Relaxed structures: amorphous SiO2/HfO2 with an oxide layer of 75% La and 25% Ce

Each slab has the added oxide between SiO2 below and HfO2 above. Learned potentials melted, quenched and relaxed it. DFT then relaxed only its middle, for up to 12 steps.

A slab (Ce2Hf24La6O109Si24), relaxed in r2SCAN:
165
Lattice="10.5 0 0 0 10.5 0 0 0 29" pbc="T T F"
O 7.549 8.555 5.083
O 10.416 8.448 5.22
O 9.002 6.321 5.264
O 5.518 10.246 5.427
O 6.22 2.295 5.614
Si 8.935 7.883 5.624
O 3.552 1.296 5.724
O 8.865 1.651 5.808
O 2.268 9.375 5.836
O 2.024 6.709 5.877
O 0.997 1.225 5.953
O 0.493 4.634 6.023
Si 5.123 1.172 6.105
O 8.237 4.099 6.074
Si 1.264 8.144 6.123
Si 6.49 9.203 6.162
Si 7.66 2.62 6.326
Si 9.44 5.14 6.292
Si 2.34 0.419 6.359
Si 1.809 5.321 6.743
Si 10.136 1.412 6.778
O 3.163 4.462 7.045
O 5.609 8.139 7.017
O 8.773 8.165 7.232
O 7.305 10.165 7.21
O 9.89 0.076 7.656
O 5.156 1.197 7.742
O 0.75 8.021 7.672
O 10.246 2.674 7.806
O 9.471 5.821 7.77
O 7.465 2.416 7.931
Si 8.641 9.618 7.934
O 2.434 0.303 7.968
O 1.423 5.681 8.296
O 5.323 3.706 8.443
Si 4.047 4.688 8.437
O 4.529 6.225 8.449
Si 0.167 6.698 8.469
Si 5.025 7.752 8.493
Si 6.013 2.256 8.639
O 3.753 8.69 8.91
Si 2.872 9.983 9.273
Si 10.102 2.456 9.515
O 8.548 9.271 9.476
O 6.173 7.988 9.642
O 3.209 4.369 9.75
O 10.249 7.067 9.964
O 8.86 1.478 10.082
O 3.643 0.601 10.224
O 0.95 1.854 10.154
O 6.226 1.859 10.169
O 9.86 3.884 10.256
O 1.614 9.924 10.27
Si 7.383 8.717 10.429
Si 7.524 1.181 10.935
Si 2.072 0.981 11.002
O 6.908 10.125 11.098
Si 2.881 4.076 11.289
Si 9.735 7.257 11.5
O 8.1 7.73 11.499
O 2.937 2.494 11.554
O 1.455 4.726 11.649
Si 10.375 4.37 11.75
O 9.589 5.755 12.145
O 4.04 4.764 12.203
La 4.719 0.976 12.39
O 7.322 1.683 12.424
O 0.108 8.185 12.409
O 2.234 0.445 12.525
O 10.053 3.364 12.946
O 6.618 4.703 13.038
Si 5.072 4.449 13.408
O 4.342 9.627 13.681
La 1.718 9.085 13.812
O 4.87 2.905 13.939
La 8.18 2.986 14.108
La 6.984 6.793 14.203
O 6.891 9.307 14.484
O 4.824 5.482 14.65
O 1.891 6.511 14.658
O 0.062 10.134 14.823
O 8.958 7.664 15.03
Si 5.322 9.502 14.98
Hf 8.807 9.715 15.352
O 8.139 1.123 15.511
O 5.056 7.963 15.539
O 8.111 4.981 15.561
La 10.357 6.071 15.653
O 5.181 0.444 15.787
Hf 3.456 6.551 15.826
Ce 4.02 2.511 16.042
O 2.369 1.369 16.128
O 2.885 4.435 16.404
O 2.482 8.332 16.351
O 8.579 9.501 17.387
La 7.192 1.062 17.596
O 5.732 3.089 17.625
O 8.602 2.97 17.794
Ce 7.484 4.725 17.771
O 8.79 6.585 17.794
O 0.874 6.237 17.912
O 3.382 6.433 17.93
O 6.112 6.511 17.935
Hf 1.766 1.116 18.019
O 0.755 2.982 17.997
O 6.019 9.531 18.025
O 0.703 9.851 17.976
Hf 2.155 4.568 18.34
Hf 7.414 8.074 18.346
Hf 2.195 8.312 18.289
O 3.263 2.514 18.425
O 3.183 10.235 18.556
O 8.807 1.038 19.497
Hf 9.852 2.888 19.465
Hf 4.878 3.039 19.536
Hf 4.772 6.384 19.502
Hf 10.031 6.385 19.494
Hf 9.937 9.898 19.54
O 8.864 4.701 19.619
Hf 4.83 9.751 19.567
O 3.606 4.676 19.737
O 3.639 8.081 19.753
O 8.809 8.193 19.789
O 5.703 1.161 19.882
O 6.119 4.632 19.928
O 0.856 8.094 19.944
O 0.84 1.137 19.959
O 0.857 4.661 20.002
O 6.148 8.051 20.045
O 4.925 2.884 21.649
O 10.177 2.888 21.639
O 4.926 6.381 21.648
O 10.177 6.38 21.639
O 4.93 9.881 21.647
O 10.181 9.88 21.639
O 2.205 2.876 21.841
O 7.452 2.88 21.844
O 2.205 6.376 21.843
O 7.454 6.379 21.844
O 2.207 9.877 21.838
O 7.455 9.879 21.84
Hf 1.095 1.125 22.123
Hf 6.342 1.128 22.132
Hf 1.091 4.626 22.126
Hf 6.34 4.63 22.134
Hf 1.094 8.125 22.123
Hf 6.343 8.129 22.132
Hf 3.675 2.875 23.233
Hf 8.929 2.879 23.226
Hf 3.677 6.375 23.233
Hf 8.931 6.377 23.227
Hf 3.677 9.875 23.23
Hf 8.931 9.877 23.224
O 4.973 1.129 23.604
O 10.225 1.131 23.593
O 4.97 4.63 23.607
O 10.223 4.631 23.6
O 4.972 8.128 23.604
O 10.225 8.127 23.595
O 2.53 1.124 23.654
O 7.785 1.128 23.654
O 2.529 4.624 23.656
O 7.783 4.629 23.657
O 2.53 8.127 23.654
O 7.784 8.13 23.655

A slab (Ce2Hf24La6O109Si24), relaxed in r2SCAN:
165
Lattice="10.5 0 0 0 10.5 0 0 0 30" pbc="T T F"
O 5.884 4.93 5.481
O 6.747 2.186 5.568
O 7.482 9.965 5.634
O 4.007 6.961 5.766
O 6.456 7.503 5.779
O 4.28 2.982 5.931
O 2.395 1.121 6.05
O 2.08 8.963 5.974
Si 5.82 3.424 6.137
O 1.711 3.65 6.134
O 1.597 6.34 6.103
Si 5.43 6.338 6.209
Si 7.099 0.85 6.434
Si 7.484 8.54 6.446
Si 2.645 7.499 6.455
O 8.898 7.745 6.492
Si 2.865 2.581 6.571
O 9.919 5.189 6.553
Si 1.023 4.974 6.745
Si 1.762 10.338 6.804
O 0.201 0.15 7.134
O 5.765 0.5 7.334
Si 9.241 6.435 7.382
O 8.332 1.097 7.454
O 6.34 3.605 7.678
O 5.428 6.012 7.824
O 7.07 8.876 7.994
O 7.943 5.783 8.074
O 2.886 7.628 8.06
O 3.097 2.569 8.17
O 2.472 10.2 8.248
Si 9.657 0.679 8.264
O 1.308 4.886 8.347
Si 6.574 5.019 8.461
O 10.321 6.966 8.504
Si 6.027 9.979 8.584
Si 3.154 8.936 8.982
O 10.076 2.051 9.059
O 4.735 9.194 9.112
Si 0.528 5.799 9.414
O 9.502 10.057 9.416
O 6.686 0.314 9.77
Si 3.052 2.876 9.756
O 9.944 4.649 9.841
O 6.448 4.845 10.045
O 3.503 4.384 10.082
Si 10.488 3.145 10.161
O 1.54 2.705 10.339
O 2.412 8.715 10.377
O 1.53 6.106 10.617
O 3.919 1.801 10.654
O 7.278 2.595 11.01
Si 9.526 9.84 11.029
Si 7.018 1.023 11.159
Si 2.809 5.277 11.294
Si 6.794 4.111 11.453
O 9.158 8.4 11.558
O 0.553 10.296 11.568
O 8.413 0.381 11.709
O 10.048 3.19 11.756
Si 1.894 9.332 11.76
Si 4.177 1.077 12.097
O 8.079 4.928 12.088
O 3.814 6.187 12.103
O 5.765 0.669 12.167
O 3.097 10.337 12.239
O 2.253 4.189 12.405
O 5.72 3.972 12.595
Si 9.466 4.459 12.743
O 1.472 8.144 12.761
O 10.328 5.851 12.994
La 1.244 2.23 13.299
O 3.802 1.954 13.412
Si 0.839 6.968 13.71
La 8.347 8.359 13.728
La 4.033 4.748 13.959
O 9.382 3.553 14.073
O 2.041 6.27 14.515
O 9.21 10.445 14.497
O 10.442 7.757 14.842
O 1.971 0.484 14.935
O 6.721 7.458 14.923
O 2.068 3.331 15.123
La 8.135 1.91 15.165
Hf 3.785 1.397 15.48
O 5.09 10.485 15.666
O 5.008 3.045 15.838
Ce 0.347 10.004 15.977
O 10.291 1.696 16.177
La 5.249 8.265 16.316
O 3.872 5.583 16.428
O 0.174 4.884 16.721
Ce 1.89 6.349 16.728
O 2.85 8.514 16.698
Hf 1.103 3.028 16.851
O 9.042 9.448 17.045
O 8.137 3.125 17.094
O 2.981 2.129 17.22
Hf 4.276 3.839 17.525
La 8.514 5.479 17.692
O 1.331 0.113 18.161
O 2.288 4.384 18.283
O 5.841 4.936 18.252
O 6.681 8.072 18.267
O 1.118 7.713 18.352
O 6.98 0.796 18.469
Hf 2.698 9.1 18.637
O 0.01 2.711 18.842
Hf 8.13 9.491 18.762
Hf 8.45 2.279 18.862
O 3.969 7.577 19.216
O 4.208 10.282 19.23
O 4.85 2.776 19.367
O 10.162 5.588 19.425
O 8.117 4.152 19.453
O 9.316 0.515 19.649
O 9.063 8.086 19.739
Hf 0.745 0.803 19.941
Hf 1.105 4.264 19.945
Hf 5.604 0.908 19.969
Hf 5.711 7.772 20.026
Hf 6.218 4.194 20.06
Hf 0.32 7.382 20.126
O 1.541 9.4 20.485
O 6.686 9.55 20.521
O 7.087 2.328 20.61
O 1.785 2.426 20.622
O 6.656 6.104 20.593
O 1.832 5.984 20.663
O 0.464 0.734 22.223
O 5.715 0.732 22.225
O 0.46 4.222 22.233
O 5.711 4.221 22.227
O 0.462 7.72 22.223
O 5.713 7.722 22.221
O 2.988 0.725 22.414
O 8.238 0.728 22.421
O 2.985 4.221 22.427
O 8.236 4.225 22.43
O 2.984 7.718 22.411
O 8.235 7.726 22.418
Hf 1.868 2.472 22.713
Hf 7.12 2.475 22.715
Hf 1.868 5.969 22.712
Hf 7.12 5.974 22.71
Hf 1.872 9.472 22.7
Hf 7.123 9.476 22.708
Hf 4.454 0.721 23.804
Hf 9.707 0.726 23.808
Hf 4.455 4.219 23.81
Hf 9.704 4.224 23.816
Hf 4.453 7.719 23.8
Hf 9.704 7.725 23.805
O 0.496 2.471 24.187
O 3.305 2.467 24.239
O 5.744 2.473 24.184
O 8.556 2.474 24.244
O 0.494 5.976 24.184
O 3.306 5.974 24.236
O 5.744 5.973 24.176
O 8.554 5.98 24.238
O 0.496 9.476 24.167
O 3.305 9.469 24.225
O 5.744 9.473 24.172
O 8.557 9.475 24.236

A slab (Ce2Hf24La6O109Si24), relaxed in r2SCAN:
165
Lattice="10.5 0 0 0 10.5 0 0 0 30" pbc="T T F"
O 0.84 8.941 5.405
O 9.098 7.178 5.647
O 5.346 7.885 5.724
O 3.725 9.862 5.668
O 8.989 4.465 5.909
O 6.382 10.398 5.858
O 1.665 0.791 5.971
O 8.192 1.866 6.064
O 2.261 3.598 6.136
O 4.191 5.452 6.1
O 6.791 5.821 6.124
Si 2.143 9.735 6.109
Si 9.937 8.491 6.184
Si 5.168 9.394 6.291
O 8.937 9.77 6.273
Si 8.383 5.905 6.394
Si 5.375 6.476 6.522
Si 7.77 0.373 6.572
Si 1.586 2.216 6.734
Si 9.028 3.075 6.761
O 0.037 2.566 6.94
Si 2.922 4.879 6.928
O 1.899 6.135 7.167
O 2.336 8.826 7.47
O 10.449 7.977 7.638
Si 1.474 7.513 7.946
O 5.347 9.317 7.92
O 8.534 5.994 8.019
O 2.355 1.893 8.12
O 5.153 6.781 8.119
O 7.542 0.557 8.168
O 8.458 3.424 8.259
O 3.437 4.273 8.358
Si 5.214 8.133 9.035
Si 8.52 4.809 9.129
Si 2.932 2.97 9.174
O 1.496 7.319 9.55
Si 7.148 10.3 9.565
O 6.577 8.734 9.779
O 1.701 3.514 10.046
O 3.975 8.265 9.984
O 3.959 2.247 10.145
O 6.202 0.956 10.201
O 9.809 4.644 10.161
O 7.308 5.056 10.185
O 8.482 10.193 10.469
Si 0.375 3.613 10.924
Si 5.246 1.907 11.05
O 1.117 10.243 11.089
O 10.3 2.111 11.177
Ce 2.297 8.454 11.168
O 5.803 3.371 11.499
Si 6.466 4.853 11.572
O 5.5 6.15 11.723
Si 0.316 0.795 12.017
Si 8.414 9.603 11.986
O 8.835 8.074 12.087
O 4.801 1.016 12.336
O 0.733 4.308 12.326
O 3.06 6.893 12.408
O 4.652 8.842 12.544
O 9.515 0.071 12.743
La 9.805 6.159 12.688
O 6.995 9.968 12.665
Si 4.637 7.155 12.755
O 7.501 4.794 12.864
Si 5.457 10.184 13.109
O 1.167 1.168 13.328
La 2.341 3.058 14.04
O 5.12 6.919 14.222
O 0.419 7.491 14.213
Si 7.586 4.301 14.493
O 4.425 3.729 14.623
O 9.263 4.548 14.585
O 5.304 0.048 14.65
O 7.137 2.785 14.768
La 9.966 0.568 15.301
O 1.194 5.275 15.347
O 3.278 1.507 15.493
O 7.065 5.455 15.455
Si 1.202 6.972 15.53
Hf 5.228 2.111 15.585
O 0.492 2.816 15.621
Si 10.404 4.287 15.743
O 8.549 9.49 15.716
O 2.685 7.507 15.849
La 4.688 5.722 16.059
La 8.173 7.545 16.445
La 3.343 9.9 16.474
O 0.272 7.242 16.859
O 0.928 10.488 16.959
O 5.381 3.471 17.114
O 5.983 7.387 17.117
O 5.201 0.729 17.232
O 9.855 4.592 17.209
O 9.848 1.854 18.626
O 2.057 5.564 18.681
O 2.168 9.062 18.734
O 1.994 1.924 18.805
Ce 0.587 3.754 18.823
O 7.269 5.512 18.799
O 4.727 5.63 18.764
Hf 0.926 7.345 18.797
O 4.745 8.985 18.826
O 7.338 9.065 18.768
Hf 5.991 0.164 18.923
O 6.989 2.021 18.914
Hf 5.986 3.885 18.922
Hf 0.664 0.238 18.955
Hf 5.922 7.293 19.097
O 10.091 8.857 19.137
O 10.037 6.182 19.597
O 4.405 3.577 20.147
O 4.463 0.502 20.241
Hf 8.514 1.987 20.279
Hf 3.313 5.532 20.284
Hf 3.146 2.019 20.418
O 9.62 3.703 20.428
Hf 8.45 5.416 20.413
Hf 3.366 9.036 20.355
Hf 8.544 9.17 20.387
O 9.699 0.342 20.576
O 4.489 7.265 20.643
O 1.958 7.306 20.731
O 1.935 0.211 20.807
O 7.18 0.221 20.8
O 1.951 3.817 20.814
O 7.13 3.779 20.821
O 7.416 7.299 20.769
O 3.097 2.018 22.481
O 8.346 2.029 22.473
O 3.099 5.524 22.48
O 8.349 5.515 22.473
O 3.095 9.02 22.481
O 8.343 9.017 22.472
O 0.571 2.022 22.667
O 5.819 2.022 22.668
O 0.574 5.523 22.672
O 5.822 5.521 22.666
O 0.569 9.022 22.667
O 5.818 9.022 22.668
Hf 1.689 0.272 22.963
Hf 6.935 0.272 22.956
Hf 1.691 3.772 22.963
Hf 6.942 3.771 22.958
Hf 1.69 7.273 22.965
Hf 6.938 7.272 22.955
Hf 4.357 2.02 24.063
Hf 9.604 2.021 24.057
Hf 4.359 5.52 24.061
Hf 9.603 5.519 24.059
Hf 4.353 9.02 24.064
Hf 9.602 9.02 24.056
O 3.062 0.27 24.435
O 8.312 0.273 24.421
O 3.068 3.773 24.433
O 8.315 3.773 24.434
O 3.065 7.273 24.437
O 8.313 7.269 24.425
O 0.252 0.271 24.485
O 5.505 0.271 24.488
O 0.256 3.769 24.487
O 5.51 3.771 24.486
O 0.254 7.273 24.488
O 5.508 7.27 24.484

A slab (Ce2Hf24La6O109Si24), relaxed in r2SCAN:
165
Lattice="10.5 0 0 0 10.5 0 0 0 29" pbc="T T F"
O 9.739 0.756 5.009
O 1.187 9.284 5.139
O 9.006 8.667 5.337
O 8.738 3.546 5.436
O 8.251 6.157 5.421
Si 10.173 9.781 5.595
O 3.973 8.956 5.738
O 2.245 6.961 5.796
O 6.047 0.08 5.854
Si 9.345 2.083 5.92
O 5.645 2.652 5.946
O 3.972 4.904 5.945
O 6.487 8.022 6.007
Si 2.411 8.58 6.011
Si 8.047 7.609 6.134
Si 8.325 4.835 6.358
Si 5.438 9.182 6.413
O 3.032 2.526 6.463
O 0.265 2.458 6.586
Si 4.377 3.445 6.577
Si 6.451 1.424 6.658
Si 2.793 5.747 6.724
O 8.058 1.578 6.78
Si 1.647 2.975 7.218
O 1.712 4.614 7.196
O 6.914 4.845 7.204
O 10.213 9.863 7.216
O 9.506 5.06 7.47
O 2.159 9.079 7.546
O 8.411 7.379 7.743
O 3.34 6.514 8.037
O 4.755 3.789 8.137
O 0.404 7.352 8.14
O 5.422 9.258 8.057
O 5.941 1.275 8.191
Si 0.667 8.96 8.16
Si 9.608 6.411 8.368
O 1.731 2.239 8.647
Si 6.05 4.673 8.585
Si 5.835 10.432 9.091
O 5.635 6.099 9.257
Si 4.065 6.634 9.471
O 6.974 3.96 9.645
O 0.508 9.557 9.636
O 7.276 10.076 9.735
O 9.582 5.705 9.866
O 4.743 0.312 10.247
Si 1.777 2.51 10.244
O 4.11 8.053 10.16
O 3.439 5.544 10.523
O 0.909 3.85 10.586
O 3.352 2.542 10.688
O 1.017 1.287 10.976
Si 9.966 4.508 10.963
O 8.594 7.99 11.018
O 8.846 3.27 11.11
Si 7.945 9.494 11.102
Si 0.33 10.33 11.059
Si 4.585 1.627 11.243
Si 7.205 3.469 11.152
O 6.086 2.295 11.376
O 9.233 10.45 11.457
Ce 6.792 6.878 11.81
Si 3.394 5.888 12.117
O 6.689 9.179 12.104
La 3.587 9.07 12.168
O 1.126 9.467 12.152
O 6.99 4.6 12.285
O 9.97 5.24 12.404
O 4.743 6.755 12.532
O 2.197 6.909 12.461
O 4.132 0.962 12.633
O 3.377 4.489 12.919
La 0.038 7.51 13.064
O 7.693 6.893 13.679
La 8.557 4.54 14.32
Si 3.363 4.334 14.541
O 3.883 9.164 14.559
O 2.046 3.449 14.905
La 4.035 1.121 14.956
O 4.658 3.517 15.101
O 1.252 8.291 15.053
O 3.39 5.787 15.23
O 9.872 6.241 15.167
O 9.579 2.567 15.409
O 8.945 9.084 15.648
Ce 7.124 7.812 15.698
Hf 3.201 7.752 15.814
Hf 0.809 2.618 16.231
O 7.463 5.581 16.223
O 5.843 0.725 16.298
O 2.117 0.949 16.262
O 5.222 7.236 16.295
Hf 10.459 7.651 16.408
O 1.702 6.722 16.99
La 5.232 4.896 17.1
La 8.679 0.322 17.296
O 8.343 7.567 17.642
O 3.182 8.868 17.626
O 0.191 1.313 17.749
Si 5.58 0.26 17.821
O 7.345 3.675 17.832
O 0.376 3.888 17.792
O 6.401 9.297 17.781
O 3.167 3.69 17.85
O 0.285 9.187 17.89
Hf 1.926 0.022 18.065
Hf 8.407 5.437 18.117
O 4.095 0.775 18.389
Hf 1.87 5.35 18.44
O 10.26 6.327 18.53
O 3.848 6.187 18.569
O 6.619 1.038 18.772
O 6.898 6.147 19.166
Hf 7.088 8.107 19.373
O 8.937 1.522 19.525
Hf 0.092 2.599 19.466
Hf 3.507 2.627 19.488
Hf 3.505 7.904 19.476
O 1.844 1.415 19.568
Hf 7.273 2.735 19.564
Hf 0.197 8.007 19.584
O 5.32 3.494 19.892
O 8.919 4.091 19.928
O 1.814 6.754 19.912
O 1.883 9.256 19.948
O 5.277 8.818 20.015
O 8.846 8.925 19.983
O 1.854 3.924 20.053
O 0.078 2.706 21.656
O 3.603 2.707 21.659
O 7.091 2.704 21.662
O 0.093 7.957 21.654
O 3.613 7.959 21.651
O 7.103 7.956 21.657
O 0.094 10.485 21.847
O 3.598 10.486 21.845
O 0.095 5.232 21.854
O 3.601 5.234 21.855
O 7.097 5.235 21.86
O 7.097 10.486 21.854
Hf 1.846 4.126 22.139
Hf 5.349 4.121 22.148
Hf 8.843 4.12 22.145
Hf 1.847 9.375 22.131
Hf 5.349 9.371 22.135
Hf 8.845 9.371 22.138
Hf 0.09 1.458 23.239
Hf 3.595 1.457 23.24
Hf 7.093 1.458 23.247
Hf 0.099 6.71 23.24
Hf 3.604 6.712 23.239
Hf 7.101 6.711 23.246
O 1.837 2.756 23.606
O 5.343 2.754 23.624
O 8.836 2.755 23.623
O 1.854 8.009 23.603
O 5.354 8.008 23.615
O 8.85 8.007 23.617
O 1.844 0.317 23.657
O 5.34 0.311 23.663
O 8.846 0.311 23.665
O 1.85 5.57 23.663
O 5.348 5.566 23.671
O 8.852 5.564 23.669

A slab (Ce2Hf24La6O109Si24), relaxed in r2SCAN:
165
Lattice="10.5 0 0 0 10.5 0 0 0 29" pbc="T T F"
O 0.157 7.94 5.137
O 8.508 2.124 5.169
O 2.84 7.321 5.22
O 8 7.351 5.18
O 0.565 1.267 5.324
O 2.162 9.77 5.334
O 5.884 2.443 5.409
O 5.411 6.386 5.385
O 3.276 1.653 5.54
O 7.429 4.682 5.538
O 9.048 9.944 5.535
Si 1.643 8.293 5.717
Si 9.534 1 5.802
Si 7.337 3.072 5.843
Si 9.2 8.319 5.786
Si 1.981 0.748 5.949
Si 6.974 6.236 5.856
Si 3.934 6.487 6.079
O 3.195 5.057 6.304
Si 4.66 1.943 6.359
O 4.979 0.571 7.174
O 1.437 8.235 7.314
O 9.583 1.3 7.406
O 4.41 3.12 7.448
O 9.196 7.953 7.389
O 7.467 2.858 7.451
O 7.012 6.582 7.457
O 4.149 7.168 7.52
O 1.915 0.639 7.595
Si 3.121 4.091 7.592
O 1.792 3.168 7.724
O 7.395 0.229 8.021
Si 8.22 1.629 8.209
Si 5.835 0.018 8.427
Si 8.152 7.243 8.417
Si 1.863 1.843 8.686
O 5.676 8.951 8.662
Si 4.404 8.023 8.845
Si 1.665 8.391 8.877
O 3.214 4.868 8.973
O 3.155 9.012 9.111
O 8.681 5.985 9.373
O 3.157 2.016 9.635
O 7.96 8.329 9.615
O 5.521 0.979 9.67
O 8.308 2.221 9.678
O 1.841 6.9 9.691
O 0.52 9.007 9.742
O 0.699 1.497 9.754
O 4.492 6.903 10.028
Si 3.116 5.961 10.117
Si 4.615 2.167 10.286
O 5.294 3.617 10.331
O 9.111 0.015 10.58
Si 8.172 9.263 10.916
Si 10.495 0.786 11.047
Si 8.483 5.701 10.975
Si 8.374 2.57 11.234
O 8.117 4.157 11.318
O 6.678 9.701 11.376
O 3.106 5.463 11.625
O 7.165 6.436 11.642
La 0.682 7.861 11.735
O 9.801 2.091 11.834
O 4.502 1.803 11.894
O 9.704 6.099 11.937
La 5.383 5.015 12.037
O 0.88 10.383 12.046
O 7.186 1.964 12.158
O 8.876 8.596 12.234
O 4.136 9.244 12.184
Si 5.636 9.487 12.574
Si 5.762 1.891 12.909
O 5.735 0.394 13.599
O 6.205 8.442 13.68
La 2.665 10.192 13.694
Ce 8.005 7.171 13.762
O 5.578 3.185 13.861
O 2.522 1.74 13.987
O 1.63 7.907 13.97
O 1.071 5.23 14.405
O 7.341 5.239 14.603
La 2.693 3.616 14.892
Si 0.964 6.763 14.875
O 9.838 6.943 14.932
O 4.449 5.334 15.431
La 9.479 4.425 15.57
O 4.333 9.313 15.655
Hf 6.002 4.099 15.839
Ce 6.25 9.88 15.78
O 7.573 8.142 15.89
O 0.66 2.894 16.065
O 4.511 2.574 16.243
O 7.695 2.921 16.18
O 1.543 6.852 16.42
La 4.154 7.208 16.799
O 6.436 5.844 17.365
O 6.628 0.669 17.522
O 9.49 6.322 17.698
O 2.516 3.845 17.829
O 5.984 8.64 17.832
O 9.461 8.875 17.842
O 9.453 3.744 17.92
Hf 7.746 7.491 17.86
O 2.436 8.688 17.935
Hf 0.729 2.57 17.962
Hf 0.629 7.727 18.032
Hf 4.048 2.435 18.137
O 5.957 3.416 18.072
O 9.731 1.211 18.241
Hf 7.825 2.304 18.175
O 2.189 1.217 18.333
O 4.186 6.05 18.994
O 4.453 0.785 19.196
Hf 6.012 5.034 19.3
Hf 6.064 10.07 19.322
Hf 9.456 5.092 19.395
O 0.912 6.261 19.393
Hf 2.733 10.003 19.37
Hf 9.325 10.146 19.425
Hf 2.55 5.008 19.478
O 7.699 6.188 19.566
O 7.68 0.875 19.731
O 0.758 3.663 19.835
O 7.801 3.664 19.834
O 7.77 8.802 19.778
O 0.726 9.172 19.802
O 4.181 3.632 19.89
O 4.328 8.909 19.945
O 2.518 4.817 21.517
O 6.015 4.823 21.514
O 9.517 4.817 21.512
O 2.519 10.065 21.515
O 6.016 10.072 21.512
O 9.513 10.068 21.513
O 2.516 2.288 21.708
O 6.015 2.295 21.706
O 9.517 2.291 21.708
O 2.516 7.538 21.71
O 6.016 7.545 21.713
O 9.516 7.54 21.703
Hf 0.767 3.405 21.998
Hf 4.265 3.408 21.997
Hf 7.766 3.409 21.995
Hf 0.766 8.654 21.995
Hf 4.264 8.657 22
Hf 7.767 8.659 21.996
Hf 2.515 0.818 23.1
Hf 6.015 0.822 23.096
Hf 9.514 0.82 23.098
Hf 2.515 6.068 23.101
Hf 6.015 6.072 23.101
Hf 9.515 6.071 23.095
O 0.765 1.966 23.527
O 4.265 1.968 23.524
O 7.764 1.969 23.521
O 0.766 4.775 23.469
O 4.267 4.776 23.472
O 7.766 4.777 23.469
O 0.763 7.217 23.524
O 4.263 7.217 23.528
O 7.769 7.219 23.523
O 0.764 10.024 23.466
O 4.267 10.026 23.473
O 7.766 10.027 23.471

A slab (Ce2Hf24La6O109Si24), relaxed in r2SCAN:
165
Lattice="10.5 0 0 0 10.5 0 0 0 30" pbc="T T F"
O 2.934 7.616 5.28
O 2.021 5.082 5.433
O 2.283 10.496 5.648
O 10.009 3.853 5.799
O 4.697 5.555 5.838
Si 3.159 6.142 5.964
O 1.854 2.555 6.053
O 7.084 4.106 6.054
Si 1.091 3.98 6.232
Si 2.674 8.983 6.162
O 6.705 0.15 6.412
Si 2.622 1.268 6.632
O 4.266 1.364 6.619
Si 8.585 3.684 6.645
O 9.384 10.019 6.608
Si 6.032 5.204 6.728
O 4.204 9.258 6.739
Si 5.177 0.056 7.018
O 8.49 2.088 6.989
O 6.965 6.523 6.981
O 1.292 8.655 6.993
Si 8.154 0.487 7.139
O 9.471 7.399 7.212
Si 10.236 8.835 7.404
O 2.877 6.383 7.551
O 1.141 4.42 7.798
O 8.774 4.814 7.825
Si 8.352 6.4 7.844
O 2.164 1.002 8.191
O 5.543 4.683 8.201
Si 2.068 5.465 8.614
O 5.476 10.496 8.581
O 8.065 0.122 8.717
O 10.206 9.215 8.985
O 7.982 6.869 9.342
O 3.27 4.739 9.499
O 1.021 6.251 9.549
Si 1.656 1.524 9.693
Si 4.879 4.628 9.663
O 0.535 2.627 9.839
O 5.223 8.277 10.014
Si 5.352 9.876 10.037
Si 8.1 0.52 10.293
O 1.25 0.15 10.477
O 5.49 5.976 10.529
Si 0.084 9.556 10.493
O 2.954 1.983 10.6
O 8.252 2.043 10.631
O 5.457 3.429 10.557
Si 7.359 6.409 10.74
O 2.976 7.141 10.871
O 6.673 10.366 10.857
Si 1.369 6.846 11.031
O 4.104 10.195 11.008
Si 4.538 7.302 11.139
O 9.208 10.132 11.12
O 7.889 5.038 11.301
O 0.619 8.265 11.289
La 9.702 3.545 11.522
Si 3.562 1.035 11.749
O 7.287 7.5 11.871
Si 5.515 3.157 12.187
O 0.944 5.881 12.206
O 4.914 1.676 12.373
O 4.808 7.488 12.692
O 6.966 3.048 12.939
O 2.673 0.697 13.021
O 4.72 4.295 12.98
La 6.364 9.393 13.239
Ce 6.573 5.811 13.652
O 9.328 2.578 13.751
Si 7.79 2.192 14.113
O 7.471 0.627 14.24
La 1.364 7.042 14.367
O 8.511 5.483 14.463
Si 3.051 0.153 14.564
O 1.504 4.373 14.565
O 2.139 9.327 14.703
O 4.66 10.365 14.726
O 7.023 7.781 14.803
O 9.993 8.263 14.774
La 3.412 3.647 15.266
O 5.689 5.18 15.373
O 2.508 1.335 15.546
O 7.351 2.862 15.545
La 10.133 3.778 15.704
Hf 8.713 7.127 15.793
O 0.071 6.099 16.205
La 0.394 9.984 16.293
O 9.71 1.613 16.776
Ce 6.075 10.222 16.814
Hf 6.609 4.112 16.883
O 1.469 8.001 16.93
O 2.323 5.275 17.061
O 8.08 5.471 17.21
O 8.682 8.575 17.196
O 4.733 8.823 17.239
O 4.673 3.956 17.357
Si 1.203 6.471 17.475
O 4.948 1.155 17.718
O 7.63 3.231 18.438
O 7.625 0.128 18.569
Hf 9.02 1.668 18.595
O 0.071 6.165 18.694
O 2.357 3.122 18.801
Hf 3.605 4.96 18.782
O 2.337 6.833 18.847
O 10.245 10.407 18.769
O 10.143 3.446 18.853
Hf 3.636 8.5 18.92
O 4.896 6.523 19.102
O 2.603 10.27 19.11
Hf 3.716 1.664 19.215
Hf 8.771 5.002 19.189
Hf 8.745 8.883 19.186
O 7.914 6.958 19.43
O 4.753 3.513 19.894
O 5.314 9.056 19.93
O 0.04 8.463 20.296
Hf 1.022 3.385 20.375
Hf 1.097 6.751 20.513
Hf 6.19 7.227 20.527
O 2.422 4.97 20.617
Hf 0.801 10.417 20.551
O 9.928 1.532 20.764
O 2.072 1.61 20.798
O 7.674 4.479 20.842
O 4.629 1.129 20.892
O 10.232 5.064 20.94
O 2.905 8.097 20.861
O 7.659 9.077 20.897
Hf 5.928 3.597 21.52
Hf 6.006 10.277 21.635
O 5.128 5.604 21.704
O 6.99 1.813 21.822
O 7.518 6.766 22.121
O 5.486 8.247 22.317
O 1.959 10.056 22.316
O 1.594 3.412 22.441
O 9.97 10.031 22.439
O 1.813 6.671 22.456
Hf 3.17 1.42 22.578
Hf 8.776 1.277 22.73
O 4.218 3.238 22.73
Hf 8.809 5.099 22.695
O 9.855 6.89 22.693
Hf 3.113 5.032 22.755
Hf 3.401 8.456 22.764
O 9.465 3.195 22.935
O 4.397 10.38 23.002
Hf 8.472 8.399 23.101
O 7.469 10.193 23.099
O 6.9 4.612 23.475
Hf 6.027 6.476 23.554
O 4.031 6.623 23.816
Hf 0.777 10.129 24.029
Hf 0.601 3.244 24.135
O 1.989 1.461 24.241
Hf 0.716 6.782 24.154
O 9.985 1.279 24.422
O 2.07 8.508 24.394
O 1.982 4.887 24.464
O 10.006 5.07 24.476
O 7.302 7.603 24.506
O 10.043 8.54 24.579
